Relaxed structures from a DFT study of interstitial H near the interface of pseudomorphic Al0.25Ga0.75N on GaN(0001)

They can include metastable forms and reference structures, such as a clean host or a free molecule. Learned potentials proposed many of the starting structures, and made any amorphous part.

A periodic cell (Al20Ga140HN160, charge +1), relaxed in r2SCAN:
321
Lattice="12.7344 0 0 0 11.0283 0 0 0 25.7721" pbc="T T T"
N -0.001 1.841 0.718
N 3.182 1.839 0.672
N 6.366 1.84 0.713
N 9.55 1.839 0.672
N 1.589 4.594 0.718
N 4.776 4.595 0.715
N 7.957 4.595 0.715
N 11.144 4.594 0.718
N -0.001 7.351 0.672
N 3.182 7.354 0.715
N 6.366 7.354 0.667
N 9.55 7.354 0.715
N 1.593 10.11 0.715
N 4.774 10.108 0.713
N 7.959 10.108 0.713
N 11.139 10.11 0.715
Ga 1.595 0.923 1.336
Ga 4.771 0.922 1.333
Ga 7.962 0.922 1.333
Ga 11.137 0.923 1.336
Ga 3.182 3.672 1.336
Ga 6.366 3.676 1.344
Ga 9.55 3.672 1.336
Ga 1.587 6.436 1.336
Ga 4.781 6.437 1.333
Ga 7.952 6.437 1.333
Ga 11.146 6.436 1.336
Ga -0.001 9.185 1.331
Ga 3.184 9.191 1.344
Ga 6.366 9.185 1.334
Ga 9.549 9.191 1.344
Ga -0.001 3.677 1.35
N 1.591 0.921 3.297
N 4.774 0.919 3.29
N 7.958 0.919 3.29
N 11.141 0.921 3.297
N -0.001 3.677 3.309
N 3.181 3.676 3.297
N 6.366 3.675 3.297
N 9.551 3.676 3.297
N 1.59 6.433 3.297
N 4.778 6.436 3.29
N 7.954 6.436 3.29
N 11.142 6.433 3.297
N -0.001 9.189 3.288
N 3.184 9.191 3.297
N 6.366 9.189 3.292
N 9.548 9.191 3.297
Ga -0.001 1.838 3.929
Ga 3.187 1.837 3.92
Ga 6.366 1.838 3.923
Ga 9.546 1.837 3.92
Ga 1.591 4.596 3.929
Ga 4.777 4.598 3.919
Ga 7.955 4.598 3.919
Ga 11.141 4.596 3.929
Ga -0.001 7.355 3.92
Ga 3.187 7.353 3.919
Ga 6.366 7.354 3.928
Ga 9.545 7.353 3.919
Ga 1.591 10.107 3.918
Ga 4.777 10.11 3.923
Ga 7.956 10.11 3.923
Ga 11.141 10.107 3.918
N -0.001 1.84 5.903
N 3.189 1.835 5.876
N 6.366 1.839 5.882
N 9.543 1.835 5.876
N 1.589 4.595 5.903
N 4.779 4.599 5.877
N 7.953 4.599 5.877
N 11.143 4.595 5.903
N -0.001 7.359 5.876
N 3.189 7.355 5.877
N 6.366 7.354 5.885
N 9.543 7.355 5.877
N 1.592 10.104 5.877
N 4.777 10.11 5.882
N 7.956 10.11 5.882
N 11.14 10.104 5.877
Ga 1.605 0.909 6.494
Ga 4.78 0.917 6.515
Ga 7.952 0.917 6.515
Ga 11.127 0.909 6.494
Ga -0.001 3.677 6.523
Ga 3.199 3.67 6.494
Ga 6.366 3.676 6.513
Ga 9.534 3.67 6.494
Ga 4.777 6.434 6.514
Ga 7.956 6.434 6.514
Ga 1.594 6.451 6.494
Ga 11.138 6.451 6.494
Ga -0.001 9.195 6.512
Ga 3.188 9.191 6.513
Ga 6.366 9.19 6.517
Ga 9.545 9.191 6.513
N 1.614 0.901 8.452
N 4.778 0.919 8.473
N 7.954 0.919 8.473
N 11.118 0.901 8.452
N 3.21 3.666 8.452
N 6.366 3.674 8.474
N 9.523 3.666 8.452
N 4.775 6.432 8.474
N 7.957 6.432 8.474
N 1.597 6.464 8.452
N 11.135 6.464 8.452
N -0.001 9.195 8.473
N 3.19 9.192 8.474
N 6.366 9.19 8.475
N 9.542 9.192 8.474
N -0.001 3.677 8.564
Ga -0.001 1.744 9.024
Ga 1.673 4.643 9.024
Ga 11.06 4.643 9.024
Ga 3.192 1.834 9.104
Ga 6.366 1.837 9.111
Ga 9.541 1.834 9.104
Ga 4.788 4.598 9.111
Ga 7.944 4.598 9.111
Ga -0.001 7.361 9.104
Ga 3.196 7.363 9.111
Ga 6.366 7.355 9.11
Ga 9.536 7.363 9.111
Ga 1.599 10.096 9.11
Ga 4.78 10.112 9.112
Ga 7.952 10.112 9.112
Ga 11.134 10.096 9.11
N -0.001 1.795 11.015
Ga -0.001 3.676 10.982
N 1.628 4.617 11.015
N 11.104 4.617 11.015
N 3.18 1.84 11.06
N 6.366 1.837 11.069
N 9.553 1.84 11.06
N 4.771 4.596 11.069
N 7.962 4.596 11.069
N -0.001 7.35 11.059
N 3.181 7.349 11.068
N 9.552 7.349 11.068
N 6.366 7.353 11.064
N 1.589 10.112 11.068
N 4.777 10.112 11.069
N 7.956 10.112 11.069
N 11.144 10.112 11.068
Ga 1.602 0.917 11.712
Ga 4.776 0.919 11.711
Ga 7.957 0.919 11.711
Ga 11.13 0.917 11.712
Ga 3.19 3.668 11.712
Ga 6.366 3.676 11.7
Ga 9.542 3.668 11.712
Ga 1.588 6.444 11.712
Ga 4.777 6.435 11.711
Ga 7.955 6.435 11.711
Ga 11.145 6.444 11.712
Ga -0.001 9.191 11.711
Ga 3.186 9.191 11.7
Ga 6.366 9.189 11.711
Ga 9.547 9.191 11.7
H 12.732 3.678 12.885
N 6.366 3.675 13.645
N 3.183 9.192 13.645
N 9.549 9.192 13.645
N 1.617 0.938 13.669
N 4.74 0.94 13.669
N 7.992 0.941 13.669
N 11.116 0.938 13.669
N 3.178 3.644 13.669
N 9.554 3.644 13.669
N 1.561 6.447 13.669
N 11.172 6.447 13.669
N 4.805 6.451 13.669
N 7.927 6.451 13.669
N -0.001 9.15 13.669
N 6.366 9.157 13.669
N -0.001 3.676 13.892
Al 3.182 1.839 14.284
Ga 6.366 1.838 14.292
Al 9.55 1.839 14.284
Ga 4.782 4.597 14.293
Ga 7.95 4.597 14.293
Al -0.001 7.351 14.284
Ga 3.189 7.359 14.293
Al 6.366 7.355 14.278
Ga 9.544 7.359 14.293
Ga 1.594 10.102 14.294
Ga 4.776 10.112 14.292
Ga 7.957 10.112 14.292
Ga 11.138 10.102 14.294
Ga -0.001 1.775 14.352
Ga 1.646 4.627 14.353
Ga 11.086 4.627 14.353
N 3.18 1.84 16.174
N 9.553 1.84 16.174
N 6.366 1.875 16.244
N 4.805 4.577 16.245
N 7.927 4.577 16.245
N -0.001 7.35 16.174
N 3.183 7.389 16.245
N 6.366 7.353 16.169
N 9.55 7.389 16.245
N 1.622 10.092 16.245
N 4.743 10.093 16.244
N 7.989 10.093 16.244
N 11.11 10.091 16.245
N -0.001 1.863 16.282
N 1.569 4.584 16.282
N 11.163 4.584 16.282
Ga 1.605 0.917 16.874
Ga 4.769 0.923 16.856
Ga 7.963 0.923 16.856
Ga 11.128 0.917 16.874
Al -0.001 3.677 16.871
Ga 3.192 3.666 16.874
Al 6.366 3.676 16.852
Ga 9.54 3.666 16.874
Ga 1.587 6.447 16.875
Ga 4.782 6.438 16.856
Ga 7.951 6.438 16.856
Ga 11.146 6.448 16.875
Ga -0.001 9.184 16.859
Al 3.185 9.191 16.852
Ga 6.366 9.184 16.854
Al 9.548 9.191 16.852
N 6.366 3.677 18.74
N 3.183 9.191 18.74
N 9.549 9.191 18.74
N 1.627 0.937 18.821
N 4.742 0.939 18.809
N 7.991 0.939 18.809
N 11.106 0.937 18.821
N 3.185 3.637 18.82
N 9.547 3.637 18.82
N -0.001 3.677 18.753
N 1.558 6.456 18.821
N 4.807 6.453 18.809
N 7.925 6.452 18.809
N 11.175 6.456 18.821
N -0.001 9.153 18.811
N 6.366 9.153 18.807
Ga -0.001 1.843 19.425
Al 3.186 1.837 19.424
Ga 6.366 1.846 19.418
Al 9.547 1.837 19.424
Ga 1.587 4.593 19.425
Ga 4.783 4.593 19.422
Ga 7.949 4.593 19.422
Ga 11.146 4.593 19.425
Al -0.001 7.356 19.425
Ga 3.186 7.361 19.422
Al 6.366 7.353 19.415
Ga 9.547 7.361 19.422
Ga 1.598 10.104 19.423
Ga 4.769 10.107 19.417
Ga 7.963 10.107 19.417
Ga 11.135 10.104 19.423
N 3.184 1.838 21.308
N 9.549 1.838 21.308
N -0.001 7.354 21.309
N 6.366 7.353 21.301
N -0.001 1.876 21.378
N 6.366 1.877 21.373
N 1.558 4.577 21.378
N 4.808 4.577 21.375
N 7.924 4.577 21.375
N 11.174 4.577 21.378
N 3.184 7.391 21.375
N 9.549 7.391 21.375
N 1.624 10.09 21.376
N 4.742 10.091 21.372
N 7.991 10.091 21.372
N 11.109 10.09 21.376
Ga 1.598 0.923 21.981
Ga 4.769 0.923 21.979
Ga 7.964 0.923 21.979
Ga 11.135 0.923 21.981
Al -0.001 3.677 21.982
Ga 3.183 3.669 21.981
Al 6.366 3.676 21.98
Ga 9.549 3.669 21.981
Ga 1.585 6.438 21.981
Ga 4.782 6.438 21.979
Ga 7.95 6.438 21.979
Ga 11.147 6.438 21.981
Ga -0.001 9.184 21.983
Al 3.183 9.191 21.98
Ga 6.366 9.183 21.976
Al 9.549 9.191 21.98
N 1.625 0.94 23.936
N 4.739 0.94 23.934
N 7.993 0.94 23.934
N 11.107 0.94 23.936
N 3.182 3.637 23.936
N 9.55 3.637 23.936
N -0.001 3.677 23.873
N 6.366 3.677 23.871
N 1.556 6.454 23.936
N 4.809 6.454 23.934
N 7.923 6.454 23.933
N 11.176 6.454 23.936
N -0.001 9.151 23.937
N 3.183 9.191 23.871
N 6.366 9.15 23.931
N 9.549 9.191 23.871
Ga -0.001 1.843 24.536
Al 3.183 1.839 24.544
Ga 6.366 1.843 24.533
Al 9.55 1.839 24.544
Ga 1.587 4.593 24.536
Ga 4.778 4.594 24.534
Ga 7.954 4.594 24.534
Ga 11.145 4.593 24.536
Al -0.001 7.352 24.545
Ga 3.183 7.357 24.534
Al 6.366 7.353 24.541
Ga 9.55 7.357 24.534
Ga 1.595 10.108 24.535
Ga 4.771 10.107 24.533
Ga 7.961 10.107 24.533
Ga 11.137 10.108 24.535

A periodic cell (Al20Ga140HN160, charge +1), relaxed in r2SCAN:
321
Lattice="12.7344 0 0 0 11.0283 0 0 0 25.7721" pbc="T T T"
N -0.001 1.841 0.715
N 3.183 1.839 0.669
N 6.366 1.84 0.714
N 9.549 1.839 0.669
N 1.589 4.595 0.715
N 4.776 4.595 0.714
N 7.956 4.595 0.715
N 11.143 4.595 0.715
N -0.001 7.353 0.67
N 3.182 7.355 0.714
N 6.366 7.353 0.669
N 9.55 7.354 0.715
N 1.592 10.109 0.715
N 4.773 10.109 0.714
N 7.959 10.109 0.714
N 11.14 10.109 0.715
Ga 1.596 0.923 1.338
Ga 4.769 0.923 1.338
Ga 7.962 0.923 1.337
Ga 11.136 0.923 1.337
Ga 3.182 3.671 1.338
Ga 6.365 3.676 1.349
Ga 9.549 3.671 1.338
Ga 1.585 6.437 1.338
Ga 4.779 6.437 1.337
Ga 7.952 6.437 1.338
Ga 11.146 6.437 1.339
Ga -0.001 9.185 1.338
Ga 3.182 9.191 1.349
Ga 6.365 9.185 1.337
Ga 9.549 9.191 1.35
Ga 12.733 3.677 1.35
N 1.591 0.922 3.294
N 4.771 0.922 3.294
N 7.958 0.922 3.294
N 11.138 0.922 3.294
N 3.181 3.675 3.294
N 6.364 3.677 3.301
N 9.548 3.676 3.295
N 12.731 3.678 3.303
N 1.587 6.436 3.295
N 4.774 6.435 3.294
N 7.954 6.436 3.295
N 11.142 6.436 3.296
N 3.181 9.192 3.301
N 6.364 9.19 3.294
N 9.548 9.192 3.302
N 12.732 9.19 3.295
Ga 3.181 1.84 3.931
Ga 6.364 1.839 3.927
Ga 9.548 1.839 3.93
Ga 12.732 1.838 3.927
Ga 1.59 4.597 3.927
Ga 4.771 4.597 3.928
Ga 7.956 4.596 3.926
Ga 11.139 4.597 3.928
Ga 3.181 7.353 3.927
Ga 6.363 7.354 3.93
Ga 9.548 7.353 3.928
Ga 12.732 7.354 3.931
Ga 1.589 10.112 3.927
Ga 4.773 10.112 3.928
Ga 7.954 10.112 3.926
Ga 11.141 10.112 3.926
N 3.18 1.841 5.888
N 6.363 1.84 5.886
N 9.547 1.839 5.887
N 12.731 1.84 5.886
N 1.589 4.597 5.886
N 4.77 4.598 5.886
N 7.954 4.596 5.884
N 11.138 4.598 5.889
N 3.18 7.355 5.885
N 6.361 7.355 5.886
N 9.546 7.355 5.888
N 12.731 7.355 5.89
N 1.589 10.113 5.885
N 4.772 10.112 5.886
N 7.953 10.113 5.884
N 11.14 10.113 5.884
Ga 1.589 0.922 6.517
Ga 4.771 0.921 6.517
Ga 7.953 0.922 6.516
Ga 11.139 0.922 6.516
Ga 3.179 3.679 6.518
Ga 6.361 3.678 6.516
Ga 9.544 3.677 6.513
Ga 12.732 3.678 6.514
Ga 1.59 6.435 6.514
Ga 4.77 6.435 6.516
Ga 7.951 6.434 6.51
Ga 11.138 6.436 6.514
Ga 3.18 9.193 6.516
Ga 6.362 9.193 6.516
Ga 9.546 9.197 6.51
Ga 12.732 9.196 6.513
N 1.588 0.923 8.477
N 4.77 0.922 8.476
N 7.953 0.923 8.476
N 11.138 0.923 8.476
N 3.177 3.68 8.478
N 6.36 3.678 8.478
N 9.542 3.677 8.473
N 12.731 3.678 8.478
N 1.59 6.435 8.475
N 4.768 6.435 8.476
N 7.947 6.433 8.47
N 11.136 6.438 8.482
N 3.179 9.194 8.478
N 6.362 9.193 8.476
N 9.545 9.201 8.473
N 12.732 9.199 8.472
Ga 3.18 1.842 9.106
Ga 6.361 1.839 9.107
Ga 9.544 1.838 9.103
Ga 12.731 1.838 9.106
Ga 1.588 4.599 9.108
Ga 4.768 4.598 9.107
Ga 7.951 4.596 9.102
Ga 11.135 4.589 9.089
Ga 0.005 7.364 9.086
Ga 3.181 7.356 9.106
Ga 6.357 7.356 9.102
Ga 9.531 7.362 9.075
Ga 1.59 10.116 9.107
Ga 4.772 10.114 9.108
Ga 7.95 10.116 9.104
Ga 11.141 10.116 9.103
N 9.516 7.369 11.048
N 3.18 1.843 11.064
N 6.362 1.837 11.068
N 9.546 1.84 11.063
N 12.728 1.839 11.07
N 1.583 4.602 11.074
N 4.766 4.599 11.069
N 7.954 4.596 11.066
N 11.128 4.602 11.062
N 3.178 7.355 11.069
N 6.358 7.354 11.062
N 12.731 7.364 11.053
N 1.588 10.116 11.069
N 4.775 10.114 11.068
N 7.951 10.115 11.067
N 11.142 10.114 11.067
Ga 11.106 6.465 11.552
Ga 1.593 0.926 11.702
Ga 4.769 0.922 11.704
Ga 7.952 0.923 11.7
Ga 11.136 0.924 11.703
Ga 3.177 3.677 11.705
Ga 6.356 3.675 11.691
Ga 9.539 3.673 11.695
Ga 12.727 3.674 11.686
Ga 1.592 6.442 11.697
Ga 4.769 6.434 11.701
Ga 7.938 6.43 11.687
Ga 0.001 9.202 11.7
Ga 3.182 9.196 11.693
Ga 6.361 9.191 11.701
Ga 9.545 9.206 11.679
H 12.102 5.834 13.294
N 6.359 3.671 13.642
N 12.715 3.689 13.649
N 11.299 6.397 13.62
N 3.187 9.192 13.644
N 9.573 9.171 13.635
N 1.625 0.949 13.664
N 4.742 0.936 13.666
N 7.984 0.921 13.664
N 11.108 0.939 13.668
N 3.175 3.646 13.668
N 9.521 3.617 13.664
N 4.81 6.447 13.664
N 7.941 6.437 13.657
N 1.556 6.46 13.671
N 6.372 9.146 13.664
N 0.012 9.186 13.668
Ga 0.005 1.831 14.288
Al 3.187 1.843 14.274
Ga 6.362 1.831 14.287
Al 9.535 1.812 14.276
Ga 1.595 4.595 14.301
Ga 4.77 4.592 14.288
Ga 7.938 4.579 14.293
Al 6.362 7.349 14.271
Al 0.077 7.443 14.33
Ga 3.198 7.356 14.287
Ga 9.476 7.384 14.305
Ga 1.613 10.132 14.29
Ga 4.78 10.11 14.286
Ga 7.955 10.103 14.284
Ga 11.151 10.121 14.293
Ga 11.085 4.452 14.37
N 3.187 1.839 16.166
N 9.55 1.834 16.167
N 0.002 1.874 16.241
N 6.37 1.869 16.24
N 1.559 4.579 16.248
N 4.807 4.575 16.241
N 7.928 4.572 16.243
N 6.378 7.346 16.161
N 0.01 7.363 16.188
N 3.19 7.387 16.24
N 9.572 7.375 16.221
N 1.629 10.095 16.243
N 4.751 10.088 16.239
N 7.999 10.081 16.236
N 11.117 10.092 16.242
N 11.166 4.565 16.274
Al 6.363 3.67 16.849
Al 3.19 9.191 16.848
Al 9.56 9.192 16.848
Ga 1.604 0.925 16.856
Ga 4.771 0.92 16.852
Ga 7.964 0.914 16.853
Ga 11.138 0.924 16.857
Al 0.011 3.667 16.865
Ga 3.187 3.667 16.856
Ga 9.532 3.653 16.88
Ga 1.601 6.435 16.866
Ga 4.787 6.434 16.852
Ga 7.952 6.426 16.857
Ga 11.165 6.433 16.862
Ga 0.008 9.201 16.871
Ga 6.37 9.179 16.851
N 0.002 3.674 18.745
N 6.369 3.674 18.736
N 3.186 9.189 18.735
N 9.555 9.183 18.731
N 1.627 0.938 18.806
N 4.744 0.936 18.804
N 7.994 0.933 18.804
N 11.111 0.936 18.806
N 3.185 3.637 18.806
N 9.549 3.633 18.818
N 11.18 6.45 18.805
N 1.563 6.451 18.811
N 4.813 6.451 18.803
N 7.933 6.45 18.801
N 6.371 9.149 18.801
N 0.003 9.154 18.814
Ga 0.002 1.841 19.422
Al 3.187 1.837 19.415
Ga 6.369 1.841 19.416
Al 9.551 1.831 19.421
Ga 1.59 4.59 19.423
Ga 4.783 4.59 19.417
Ga 7.95 4.589 19.423
Ga 11.15 4.588 19.423
Al 0.005 7.352 19.419
Ga 3.19 7.359 19.419
Al 6.37 7.351 19.413
Ga 9.555 7.356 19.421
Ga 1.604 10.107 19.421
Ga 4.773 10.104 19.415
Ga 7.967 10.101 19.415
Ga 11.138 10.105 19.421
N 3.185 1.837 21.3
N 9.552 1.835 21.303
N 0.001 7.351 21.301
N 6.37 7.35 21.297
N 0.001 1.874 21.372
N 6.369 1.875 21.368
N 1.56 4.575 21.372
N 4.809 4.575 21.369
N 7.926 4.576 21.372
N 11.176 4.575 21.372
N 3.186 7.389 21.37
N 9.553 7.388 21.37
N 1.627 10.09 21.371
N 4.745 10.089 21.368
N 7.994 10.088 21.367
N 11.11 10.089 21.371
Ga 1.601 0.922 21.98
Ga 4.77 0.921 21.977
Ga 7.966 0.92 21.979
Ga 11.137 0.921 21.981
Al 0.001 3.675 21.981
Ga 3.185 3.667 21.979
Al 6.367 3.674 21.979
Ga 9.551 3.667 21.98
Ga 1.587 6.436 21.98
Ga 4.784 6.436 21.978
Ga 7.953 6.436 21.98
Ga 11.151 6.436 21.981
Ga 0.002 9.182 21.979
Al 3.186 9.19 21.979
Ga 6.369 9.181 21.977
Al 9.552 9.189 21.98
N 1.627 0.939 23.932
N 4.74 0.939 23.93
N 7.993 0.938 23.931
N 11.108 0.938 23.933
N 3.184 3.636 23.931
N 9.55 3.636 23.932
N 0 3.676 23.869
N 6.367 3.675 23.868
N 1.557 6.453 23.932
N 4.811 6.453 23.93
N 7.924 6.453 23.932
N 11.177 6.453 23.933
N 0 9.15 23.931
N 6.367 9.149 23.93
N 3.184 9.19 23.868
N 9.551 9.19 23.869
Ga 0 1.842 24.537
Al 3.184 1.838 24.544
Ga 6.367 1.842 24.535
Al 9.55 1.838 24.544
Ga 1.588 4.593 24.536
Ga 4.779 4.593 24.535
Ga 7.954 4.592 24.536
Ga 11.146 4.592 24.537
Al 0 7.352 24.545
Ga 3.184 7.357 24.536
Al 6.367 7.352 24.544
Ga 9.551 7.356 24.537
Ga 1.596 10.107 24.536
Ga 4.772 10.107 24.535
Ga 7.963 10.106 24.536
Ga 11.139 10.106 24.537

A periodic cell (Al20Ga140HN160, charge +1), relaxed in r2SCAN:
321
Lattice="12.7344 0 0 0 11.0283 0 0 0 25.7721" pbc="T T T"
N 3.181 1.838 0.67
N 6.365 1.839 0.715
N 9.549 1.838 0.67
N 12.732 1.84 0.716
N 1.588 4.594 0.716
N 4.775 4.594 0.715
N 7.955 4.594 0.715
N 11.142 4.594 0.716
N 3.181 7.354 0.715
N 6.365 7.352 0.67
N 9.549 7.354 0.715
N 12.732 7.352 0.67
N 1.591 10.108 0.715
N 4.772 10.108 0.715
N 7.958 10.108 0.714
N 11.139 10.108 0.715
Ga 1.595 0.921 1.339
Ga 4.768 0.921 1.338
Ga 7.962 0.921 1.338
Ga 11.135 0.921 1.339
Ga 3.181 3.67 1.339
Ga 6.365 3.675 1.35
Ga 9.548 3.67 1.339
Ga 1.584 6.436 1.339
Ga 4.778 6.436 1.338
Ga 7.951 6.436 1.338
Ga 11.145 6.436 1.339
Ga 6.365 9.184 1.338
Ga 12.732 9.184 1.338
Ga 12.732 3.676 1.351
Ga 3.182 9.19 1.35
Ga 9.548 9.19 1.35
N 1.591 0.918 3.296
N 4.771 0.918 3.294
N 7.958 0.918 3.294
N 11.138 0.918 3.296
N 3.181 3.672 3.296
N 6.365 3.674 3.302
N 9.548 3.672 3.296
N 12.732 3.674 3.304
N 1.588 6.432 3.296
N 4.775 6.432 3.295
N 7.954 6.432 3.295
N 11.142 6.432 3.296
N 3.182 9.188 3.302
N 6.365 9.186 3.295
N 9.548 9.188 3.302
N 12.732 9.185 3.295
Ga 3.182 1.835 3.93
Ga 6.365 1.835 3.928
Ga 9.547 1.835 3.93
Ga 12.732 1.834 3.928
Ga 1.591 4.593 3.929
Ga 4.773 4.594 3.927
Ga 7.957 4.594 3.927
Ga 11.139 4.593 3.928
Ga 3.182 7.349 3.928
Ga 9.548 7.349 3.928
Ga 12.732 7.35 3.931
Ga 6.365 7.35 3.932
Ga 1.589 10.106 3.927
Ga 4.774 10.107 3.928
Ga 7.956 10.107 3.928
Ga 11.141 10.106 3.927
N 3.183 1.834 5.886
N 6.365 1.834 5.886
N 9.547 1.834 5.886
N 12.732 1.833 5.889
N 1.59 4.592 5.889
N 4.774 4.592 5.885
N 7.956 4.592 5.885
N 11.14 4.592 5.889
N 3.182 7.348 5.886
N 6.365 7.349 5.888
N 9.548 7.348 5.886
N 12.732 7.349 5.888
N 1.59 10.103 5.886
N 4.774 10.106 5.886
N 7.956 10.106 5.886
N 11.14 10.103 5.886
Ga 1.593 0.912 6.511
Ga 4.775 0.914 6.516
Ga 7.955 0.914 6.516
Ga 11.137 0.912 6.511
Ga 3.184 3.672 6.513
Ga 6.365 3.672 6.516
Ga 9.545 3.672 6.513
Ga 12.732 3.672 6.514
Ga 1.591 6.431 6.515
Ga 4.774 6.429 6.517
Ga 7.956 6.429 6.517
Ga 11.139 6.431 6.515
Ga 3.183 9.186 6.517
Ga 6.365 9.187 6.518
Ga 9.547 9.186 6.517
Ga 12.732 9.186 6.517
N 1.595 0.908 8.471
N 4.774 0.914 8.476
N 7.955 0.914 8.476
N 11.134 0.908 8.471
N 3.186 3.67 8.473
N 6.365 3.671 8.478
N 9.544 3.67 8.473
N 12.732 3.668 8.485
N 1.59 6.431 8.476
N 4.774 6.428 8.476
N 7.956 6.428 8.476
N 11.139 6.431 8.476
N 3.183 9.184 8.479
N 6.365 9.186 8.476
N 9.546 9.184 8.479
N 12.732 9.184 8.479
Ga 3.185 1.832 9.101
Ga 6.365 1.832 9.107
Ga 9.544 1.832 9.101
Ga 12.732 1.814 9.075
Ga 1.601 4.594 9.089
Ga 4.775 4.592 9.106
Ga 7.955 4.592 9.106
Ga 11.129 4.594 9.089
Ga 3.185 7.347 9.107
Ga 6.365 7.349 9.106
Ga 9.545 7.347 9.107
Ga 12.732 7.346 9.107
Ga 1.591 10.1 9.105
Ga 4.776 10.105 9.107
Ga 7.954 10.105 9.107
Ga 11.139 10.1 9.105
N 12.732 1.794 11.047
N 3.183 1.833 11.062
N 6.365 1.832 11.068
N 9.547 1.834 11.062
N 1.595 4.586 11.06
N 4.772 4.593 11.068
N 7.959 4.593 11.068
N 11.135 4.587 11.06
N 3.183 7.343 11.07
N 6.365 7.349 11.064
N 9.547 7.343 11.07
N 12.732 7.341 11.07
N 1.589 10.101 11.069
N 4.776 10.106 11.068
N 7.954 10.106 11.068
N 11.142 10.101 11.069
Ga 12.732 3.626 11.543
Ga 1.603 0.906 11.689
Ga 4.776 0.914 11.703
Ga 7.954 0.914 11.703
Ga 11.127 0.906 11.689
Ga 3.189 3.668 11.696
Ga 6.365 3.671 11.689
Ga 9.541 3.668 11.696
Ga 1.596 6.43 11.697
Ga 4.778 6.431 11.704
Ga 7.952 6.43 11.705
Ga 11.134 6.431 11.697
Ga 3.185 9.185 11.69
Ga 6.365 9.185 11.704
Ga 9.544 9.185 11.69
Ga 12.732 9.182 11.703
H 12.732 4.795 13.279
N 6.365 3.671 13.639
N 12.733 3.812 13.592
N 3.178 9.199 13.641
N 9.551 9.199 13.641
N 4.743 0.934 13.665
N 7.987 0.934 13.665
N 1.615 0.963 13.658
N 11.115 0.962 13.658
N 3.209 3.632 13.665
N 9.521 3.632 13.665
N 1.559 6.436 13.674
N 11.171 6.437 13.674
N 4.803 6.453 13.668
N 7.926 6.453 13.668
N 6.365 9.155 13.666
N 12.732 9.155 13.668
Al 3.197 1.836 14.278
Ga 6.365 1.835 14.287
Al 9.533 1.836 14.278
Ga 12.732 1.775 14.302
Ga 4.798 4.6 14.29
Ga 7.932 4.6 14.29
Ga 3.189 7.366 14.287
Al 6.365 7.357 14.274
Ga 9.541 7.366 14.287
Al 12.732 7.356 14.286
Ga 1.591 10.108 14.286
Ga 4.777 10.109 14.287
Ga 7.952 10.109 14.287
Ga 11.139 10.108 14.286
Ga 1.727 4.617 14.363
Ga 11.003 4.617 14.363
N 3.184 1.844 16.167
N 9.546 1.844 16.167
N 6.365 1.878 16.241
N 12.732 1.901 16.219
N 4.806 4.582 16.244
N 7.924 4.582 16.244
N 3.18 7.394 16.24
N 6.365 7.355 16.166
N 9.55 7.395 16.24
N 12.732 7.357 16.172
N 1.619 10.104 16.237
N 4.743 10.095 16.24
N 7.987 10.095 16.24
N 11.111 10.104 16.237
N 1.571 4.582 16.269
N 11.159 4.582 16.269
Al 3.183 9.198 16.847
Al 9.547 9.198 16.847
Ga 1.604 0.931 16.854
Ga 4.771 0.923 16.854
Ga 7.959 0.923 16.854
Ga 11.126 0.931 16.854
Ga 3.2 3.665 16.877
Al 6.365 3.679 16.852
Ga 9.529 3.665 16.877
Al 12.732 3.691 16.858
Ga 4.781 6.443 16.855
Ga 7.949 6.443 16.855
Ga 1.587 6.456 16.869
Ga 11.143 6.456 16.869
Ga 6.365 9.186 16.852
Ga 12.732 9.193 16.855
N 6.365 3.68 18.738
N 12.732 3.682 18.737
N 3.18 9.196 18.734
N 9.55 9.196 18.734
N 1.62 0.946 18.8
N 4.74 0.942 18.805
N 7.99 0.942 18.805
N 11.11 0.946 18.801
N 3.184 3.641 18.817
N 9.546 3.641 18.817
N 1.557 6.458 18.812
N 4.806 6.457 18.806
N 7.924 6.456 18.806
N 11.173 6.458 18.812
N 6.365 9.156 18.804
N 12.732 9.158 18.804
Al 3.183 1.84 19.419
Ga 6.365 1.848 19.418
Al 9.547 1.84 19.419
Ga 12.732 1.851 19.422
Ga 1.585 4.597 19.423
Ga 4.783 4.598 19.423
Ga 7.947 4.598 19.423
Ga 11.145 4.597 19.423
Ga 3.184 7.366 19.42
Al 6.365 7.357 19.415
Ga 9.546 7.366 19.42
Al 12.732 7.359 19.42
Ga 1.595 10.111 19.416
Ga 4.768 10.109 19.416
Ga 7.962 10.109 19.416
Ga 11.134 10.111 19.416
N 3.181 1.839 21.302
N 9.549 1.839 21.302
N 6.365 7.355 21.3
N 12.732 7.356 21.303
N 6.365 1.879 21.37
N 12.732 1.879 21.371
N 1.556 4.579 21.372
N 4.806 4.579 21.373
N 7.923 4.579 21.373
N 11.173 4.579 21.372
N 3.182 7.394 21.371
N 9.548 7.394 21.371
N 1.622 10.094 21.368
N 4.74 10.093 21.369
N 7.99 10.093 21.369
N 11.108 10.094 21.368
Ga 1.596 0.925 21.981
Ga 4.767 0.924 21.979
Ga 7.963 0.924 21.979
Ga 11.134 0.925 21.981
Ga 3.182 3.67 21.98
Al 6.365 3.678 21.981
Ga 9.548 3.67 21.98
Al 12.732 3.679 21.982
Ga 1.583 6.441 21.981
Ga 4.78 6.441 21.98
Ga 7.949 6.441 21.98
Ga 11.147 6.441 21.981
Al 3.181 9.194 21.979
Ga 6.365 9.185 21.978
Al 9.548 9.194 21.979
Ga 12.732 9.187 21.98
N 1.624 0.94 23.932
N 4.738 0.94 23.932
N 7.992 0.94 23.932
N 11.106 0.94 23.932
N 3.181 3.637 23.932
N 9.549 3.637 23.932
N 6.365 3.677 23.87
N 12.732 3.677 23.87
N 1.555 6.454 23.932
N 4.808 6.455 23.932
N 7.922 6.455 23.932
N 11.175 6.455 23.932
N 3.181 9.192 23.868
N 6.365 9.151 23.931
N 9.549 9.192 23.868
N 12.732 9.152 23.932
Al 3.182 1.839 24.545
Ga 6.365 1.843 24.536
Al 9.548 1.839 24.545
Ga 12.732 1.844 24.538
Ga 1.586 4.594 24.537
Ga 4.777 4.594 24.537
Ga 7.953 4.594 24.537
Ga 11.144 4.594 24.537
Ga 3.181 7.358 24.537
Al 6.365 7.354 24.545
Ga 9.549 7.358 24.537
Al 12.732 7.353 24.545
Ga 1.593 10.108 24.537
Ga 4.769 10.108 24.536
Ga 7.96 10.108 24.536
Ga 11.136 10.108 24.537
